Relaxed surfaces of MnCr2O5 (Cmcm)

Miller indices refer to the conventional cell with roughly a = 3.8 Å, b = 9.4 Å, c = 9.6 Å. A slab's termination, or an adsorbate's site, needn't be the most stable one. Unless it was free, the lattice is the bulk crystal's, which may come from another functional.

A (110) slab (24 Cr, 12 Mn and 60 O atoms), relaxed in r2SCAN+rVV10:
96
Lattice="9.3885 0 0 0 10.0633 0 0 0 23.5606" pbc="T T F"
O 0.719 2.444 7.206
O 3.975 2.444 7.206
O 0.719 7.476 7.206
O 3.975 7.476 7.206
O 7.041 2.994 7.48
O 7.041 8.026 7.48
Mn 2.347 3.457 7.584
Mn 2.347 8.489 7.584
Cr 5.28 3.817 7.83
Cr 8.803 3.817 7.83
Cr 5.28 8.849 7.83
Cr 8.803 8.849 7.83
O 1.083 4.733 7.978
O 3.611 4.733 7.978
O 1.083 9.765 7.978
O 3.611 9.765 7.978
O 5.81 0.548 8.354
O 8.273 0.548 8.354
O 5.81 5.58 8.354
O 8.273 5.58 8.354
Cr 0.592 1.326 8.706
Cr 4.102 1.326 8.706
Cr 0.592 6.357 8.706
Cr 4.102 6.357 8.706
Mn 7.041 1.743 8.901
Mn 7.041 6.775 8.901
O 2.347 2.172 9.225
O 2.347 7.204 9.225
O 5.392 2.773 9.392
O 8.691 2.773 9.392
O 5.392 7.805 9.392
O 8.691 7.805 9.392
O 0.702 0.877 10.644
O 3.992 0.877 10.644
O 0.702 5.909 10.644
O 3.992 5.909 10.644
O 7.041 1.413 10.87
O 7.041 6.445 10.87
Mn 2.347 1.92 11.104
Mn 2.347 6.952 11.104
Cr 5.274 2.346 11.297
Cr 8.808 2.346 11.297
Cr 5.274 7.378 11.297
Cr 8.808 7.378 11.297
O 1.117 3.137 11.6
O 3.577 3.137 11.6
O 1.117 8.169 11.6
O 3.577 8.169 11.6
O 5.811 4.038 11.961
O 8.271 4.038 11.961
O 5.811 9.07 11.961
O 8.271 9.07 11.961
Cr 0.58 4.829 12.264
Cr 4.114 4.829 12.264
Cr 0.58 9.861 12.264
Cr 4.114 9.861 12.264
Mn 7.041 0.223 12.457
Mn 7.041 5.255 12.457
O 2.347 0.731 12.691
O 2.347 5.762 12.691
O 5.396 1.267 12.916
O 8.686 1.267 12.916
O 5.396 6.298 12.916
O 8.686 6.298 12.916
O 0.698 4.402 14.168
O 3.997 4.402 14.168
O 0.698 9.434 14.168
O 3.997 9.434 14.168
O 7.041 5.003 14.335
O 7.041 10.035 14.335
Mn 2.347 0.401 14.66
Mn 2.347 5.432 14.66
Cr 5.286 0.818 14.854
Cr 8.797 0.818 14.854
Cr 5.286 5.85 14.854
Cr 8.797 5.85 14.854
O 1.115 1.595 15.207
O 3.579 1.595 15.207
O 1.115 6.627 15.207
O 3.579 6.627 15.207
O 5.777 2.442 15.583
O 8.306 2.442 15.583
O 5.777 7.474 15.583
O 8.306 7.474 15.583
Cr 0.586 3.358 15.731
Cr 4.108 3.358 15.731
Cr 0.586 8.39 15.731
Cr 4.108 8.39 15.731
Mn 7.041 3.718 15.977
Mn 7.041 8.75 15.977
O 2.347 4.181 16.081
O 2.347 9.213 16.081
O 5.413 4.731 16.355
O 8.67 4.731 16.355
O 5.413 9.763 16.355
O 8.67 9.763 16.355

A (100) slab (24 Cr, 12 Mn and 60 O atoms), relaxed in r2SCAN+rVV10:
96
Lattice="9.3133 0 0 0 9.3885 0 0 0 23.8099" pbc="T T F"
O 0.449 1.091 6.878
O 0.449 3.603 6.878
O 8.865 5.785 6.878
O 8.865 8.298 6.878
Mn 1.764 2.347 7.099
Mn 7.549 7.041 7.099
Cr 7.953 0.564 7.183
O 2.876 0.737 7.192
O 7.035 2.347 7.213
O 2.876 3.957 7.192
Cr 7.953 4.13 7.183
Cr 1.36 5.258 7.183
O 6.437 5.431 7.192
O 2.278 7.041 7.213
O 6.437 8.651 7.192
Cr 1.36 8.824 7.183
Cr 3.323 0.599 8.99
O 7.598 0.696 9.044
O 5.137 1.091 9.01
Mn 6.477 2.347 8.992
O 5.137 3.604 9.01
O 7.598 3.998 9.044
Cr 3.323 4.095 8.99
Cr 5.99 5.293 8.99
O 1.715 5.39 9.044
O 4.176 5.785 9.01
Mn 2.836 7.041 8.992
O 4.176 8.298 9.01
O 1.715 8.692 9.044
Cr 5.99 8.789 8.99
O 2.319 2.347 9.139
O 6.994 7.041 9.139
O 2.937 0.706 10.94
O 6.955 2.347 10.934
O 2.937 3.989 10.94
O 6.376 5.4 10.94
O 2.358 7.041 10.934
O 6.376 8.683 10.94
Cr 7.978 0.583 10.967
O 0.484 1.116 10.965
Mn 1.804 2.347 10.962
O 0.484 3.579 10.965
Cr 7.978 4.112 10.967
Cr 1.335 5.277 10.967
O 8.829 5.81 10.965
Mn 7.51 7.041 10.962
O 8.829 8.273 10.965
Cr 1.335 8.806 10.967
Cr 3.322 0.582 12.844
O 5.141 1.116 12.845
Mn 6.46 2.347 12.848
O 5.141 3.579 12.845
Cr 3.322 4.112 12.844
Cr 5.992 5.277 12.844
O 4.172 5.81 12.845
Mn 2.853 7.041 12.848
O 4.172 8.273 12.845
Cr 5.992 8.806 12.844
O 7.594 0.705 12.87
O 2.299 2.347 12.876
O 7.594 3.989 12.87
O 1.72 5.4 12.87
O 7.015 7.041 12.876
O 1.72 8.683 12.87
O 6.976 2.347 14.671
O 2.337 7.041 14.671
Cr 7.98 0.599 14.82
O 2.942 0.696 14.766
O 0.481 1.09 14.801
Mn 1.82 2.347 14.818
O 0.481 3.604 14.801
O 2.942 3.998 14.766
Cr 7.98 4.095 14.82
Cr 1.334 5.294 14.82
O 6.371 5.39 14.766
O 8.833 5.785 14.801
Mn 7.493 7.041 14.818
O 8.833 8.298 14.801
O 6.371 8.693 14.766
Cr 1.334 8.789 14.82
Cr 3.296 0.564 16.627
O 7.533 0.737 16.618
O 2.379 2.347 16.597
O 7.533 3.957 16.618
Cr 3.296 4.13 16.627
Cr 6.017 5.258 16.627
O 1.78 5.431 16.618
O 6.935 7.041 16.597
O 1.78 8.651 16.618
Cr 6.017 8.824 16.627
Mn 6.421 2.347 16.711
Mn 2.892 7.041 16.711
O 5.106 1.091 16.932
O 5.106 3.603 16.932
O 4.208 5.785 16.932
O 4.208 8.298 16.932

A (023) slab (32 Cr, 16 Mn and 80 O atoms), relaxed in r2SCAN+rVV10:
128
Lattice="3.812 0 0 0 33.6633 0 0 0 24.454" pbc="T T F"
O 0 2.371 7.197
O 1.906 19.202 7.197
O 0 14.019 7.603
O 1.906 30.851 7.603
O 1.906 16.159 7.785
O 0 32.991 7.785
O 1.906 4.448 7.95
O 0 10.35 8.03
O 0 21.28 7.95
O 1.906 27.181 8.03
Cr 0 3.937 8.098
Mn 0 15.692 8.056
Cr 1.906 20.769 8.098
Mn 1.906 32.524 8.056
Cr 0 12.317 8.324
Cr 1.906 29.149 8.324
Cr 1.906 9.976 8.433
Cr 0 26.808 8.433
Cr 0 1.157 8.514
Cr 1.906 17.989 8.514
O 1.906 12.033 8.578
O 0 28.865 8.578
O 1.906 0.799 8.733
Mn 1.906 6.214 8.661
O 0 17.631 8.733
Mn 0 23.045 8.661
O 1.906 8.091 8.801
O 0 24.923 8.801
O 0 5.848 8.931
O 1.906 22.679 8.931
O 0 2.798 9.533
O 1.906 19.63 9.533
O 0 15.351 9.77
O 1.906 32.183 9.77
O 1.906 10.127 10.252
O 0 12.332 10.277
O 0 26.958 10.252
O 1.906 29.164 10.277
O 0 0.588 10.608
Mn 1.906 11.911 10.571
O 1.906 17.42 10.608
Mn 0 28.742 10.571
Cr 1.906 0.214 10.691
Cr 0 17.046 10.691
O 1.906 6.3 10.785
Cr 1.906 8.274 10.781
O 0 23.131 10.785
Cr 0 25.105 10.781
Cr 0 6.032 11.011
Cr 1.906 22.863 11.011
O 0 8.08 11.142
O 1.906 24.911 11.142
Cr 0 14.151 11.219
Cr 1.906 30.983 11.219
Mn 0 2.44 11.311
O 1.906 13.773 11.291
Mn 1.906 19.272 11.311
O 0 30.604 11.291
O 1.906 2.029 11.609
O 0 4.213 11.563
O 0 18.861 11.609
O 1.906 21.045 11.563
O 0 15.813 12.146
O 1.906 32.645 12.146
O 1.906 11.492 12.308
O 0 28.324 12.308
O 1.906 8.444 12.845
O 0 25.276 12.845
O 0 6.261 12.891
O 1.906 23.092 12.891
Mn 0 8.034 13.143
Mn 1.906 24.865 13.143
Cr 1.906 13.154 13.235
O 0 13.532 13.163
Cr 0 29.985 13.235
O 1.906 30.364 13.163
O 0 2.394 13.312
O 1.906 19.226 13.312
Cr 0 4.442 13.443
Cr 1.906 21.273 13.443
Cr 1.906 2.2 13.673
O 1.906 4.174 13.669
Cr 0 19.031 13.673
O 0 21.005 13.669
O 0 9.885 13.846
Cr 1.906 10.259 13.763
O 1.906 26.717 13.846
Cr 0 27.091 13.763
Mn 0 15.395 13.883
Mn 1.906 32.226 13.883
O 1.906 0.347 14.202
O 1.906 14.973 14.177
O 0 17.179 14.202
O 0 31.805 14.177
O 1.906 11.954 14.684
O 0 28.786 14.684
O 0 7.675 14.921
O 1.906 24.507 14.921
O 0 4.626 15.523
O 1.906 21.458 15.523
O 1.906 2.382 15.653
O 1.906 9.674 15.721
O 0 19.214 15.653
O 0 26.506 15.721
Mn 1.906 4.26 15.793
Mn 0 21.092 15.793
Cr 0 9.316 15.94
O 0 15.272 15.876
Cr 1.906 26.148 15.94
O 1.906 32.103 15.876
Cr 1.906 0.497 16.021
Cr 0 17.329 16.021
Cr 1.906 14.988 16.13
Cr 0 31.82 16.13
O 0 0.124 16.424
Cr 0 6.536 16.356
Mn 1.906 11.613 16.398
O 1.906 16.956 16.424
Cr 1.906 23.368 16.356
Mn 0 28.444 16.398
O 1.906 6.025 16.504
O 0 22.857 16.504
O 0 11.146 16.669
O 1.906 27.977 16.669
O 1.906 13.286 16.851
O 0 30.117 16.851
O 0 8.103 17.257
O 1.906 24.934 17.257

A (131) slab (40 Cr, 20 Mn and 100 O atoms), relaxed in r2SCAN+rVV10:
160
Lattice="10.1328 0 0 4.3022 14.1071 0 0 0 26.0198" pbc="T T F"
O 8.44 2.371 7.334
O 7.898 5.29 7.344
O 10.591 9.425 7.334
O 10.05 12.343 7.344
O 10.748 3.949 7.565
O 12.899 11.003 7.565
Cr 6.262 6.328 7.728
Cr 8.413 13.382 7.728
O 2.51 0.35 7.795
O 4.661 7.404 7.795
Mn 7.181 3.647 7.993
Mn 9.333 10.7 7.993
O 5.658 4.715 8.295
O 7.809 11.769 8.295
Cr 9.804 2.609 8.351
O 3.556 2.991 8.4
Cr 9.559 5.39 8.401
Cr 11.955 9.663 8.351
O 5.707 10.045 8.4
Cr 11.71 12.444 8.401
Mn 2.15 4.303 8.781
Mn 4.301 11.357 8.781
O 4.619 0.502 8.965
O 6.77 7.556 8.965
Cr 2.936 1.419 9.08
Cr 5.087 8.472 9.08
O 11.219 5.715 9.253
O 13.371 12.769 9.253
O 8.923 3.913 9.365
O 11.074 10.967 9.365
O 6.517 2.591 9.491
O 8.668 9.645 9.491
O 1.342 2.538 9.559
O 9.081 6.805 9.564
O 3.494 9.592 9.559
O 11.232 13.859 9.564
O 9.342 1.397 9.811
Cr 4.825 3.749 9.776
O 11.493 8.45 9.811
Cr 6.976 10.802 9.776
O 3.32 4.874 10.029
O 5.471 11.928 10.029
Mn 5.794 0.965 10.29
Mn 7.945 8.019 10.29
O 2.28 0.467 10.618
Cr 10.667 6.882 10.638
O 4.431 7.521 10.618
Cr 12.818 13.936 10.638
O 4.358 2.169 10.794
Cr 8.15 2.771 10.75
O 6.509 9.222 10.794
Cr 10.301 9.824 10.75
Mn 0.731 1.65 11.1
Mn 2.882 8.704 11.1
O 5.399 4.836 11.283
O 7.55 11.889 11.283
O 7.29 1.237 11.536
Cr 3.828 5.876 11.543
O 9.441 8.29 11.536
Cr 5.979 12.93 11.543
O 9.712 2.823 11.823
O 7.239 6.98 11.803
O 11.863 9.876 11.823
O 9.39 14.034 11.803
O 2.173 7.036 11.882
O 4.324 14.09 11.882
O 7.659 4.119 11.966
O 9.81 11.172 11.966
Cr 3.47 1.128 12.149
O 10.084 5.746 12.118
Cr 5.622 8.181 12.149
O 12.235 12.799 12.118
O 1.896 2.185 12.346
O 4.047 9.238 12.346
Mn 6.505 5.328 12.605
Mn 8.656 12.381 12.605
O 2.971 4.831 12.949
O 5.123 11.885 12.949
Cr 6.718 0.105 13.007
Cr 9.246 4.234 13.012
Cr 8.869 7.159 13.007
Cr 11.397 11.287 13.012
O 5.01 6.561 13.07
O 7.161 13.615 13.07
Mn 11.61 6.065 13.415
Mn 13.761 13.118 13.415
O 3.935 2.154 13.674
O 6.086 9.208 13.674
Cr 2.36 3.211 13.871
O 8.03 5.646 13.901
Cr 4.511 10.264 13.871
O 10.181 12.7 13.901
O 8.305 0.22 14.053
O 5.809 4.356 14.138
O 10.456 7.273 14.053
O 7.96 11.41 14.138
O 6.252 1.516 14.197
O 10.875 4.412 14.217
O 8.403 8.57 14.197
O 13.026 11.465 14.217
O 8.674 3.102 14.484
Cr 4.154 5.516 14.476
O 10.825 10.156 14.484
Cr 6.305 12.57 14.476
O 2.583 6.557 14.737
O 4.734 13.61 14.737
Mn 5.1 2.688 14.92
Mn 7.251 9.742 14.92
O 1.473 2.17 15.225
O 3.624 9.223 15.225
Cr 7.814 1.568 15.269
Cr 9.965 8.621 15.269
O 3.55 3.871 15.402
Cr 7.447 4.51 15.382
O 5.701 10.925 15.402
Cr 9.598 11.563 15.382
Mn 10.17 3.373 15.73
Mn 12.321 10.427 15.73
O 4.661 6.518 15.991
O 6.812 13.572 15.991
Cr 1.005 0.59 16.244
O 6.622 2.942 16.209
Cr 3.156 7.644 16.244
O 8.773 9.995 16.209
O 9.446 1.747 16.529
O 4.488 1.8 16.461
O 9.033 4.587 16.456
O 11.598 8.801 16.529
O 6.639 8.854 16.461
O 11.184 11.64 16.456
O 7.04 0.426 16.655
O 9.191 7.479 16.655
O 6.895 5.677 16.767
O 9.046 12.731 16.767
Cr 2.895 2.92 16.94
Cr 5.046 9.973 16.94
O 1.211 3.836 17.055
O 3.363 10.89 17.055
Mn 3.68 0.036 17.239
Mn 5.831 7.089 17.239
O 2.275 1.347 17.619
Cr 8.555 6.002 17.619
O 4.426 8.401 17.619
Cr 10.707 13.055 17.619
Cr 6.16 1.73 17.668
O 2.324 6.677 17.724
Cr 8.311 8.783 17.668
O 4.475 13.731 17.724
Mn 8.782 0.692 18.026
Mn 10.933 7.746 18.026
O 3.321 3.989 18.225
O 5.472 11.042 18.225
Cr 1.72 5.064 18.291
Cr 3.871 12.118 18.291
O 5.216 0.389 18.455
O 7.367 7.443 18.455
O 7.524 1.967 18.686
O 10.216 6.103 18.675
O 9.675 9.021 18.686
O 12.367 13.156 18.675
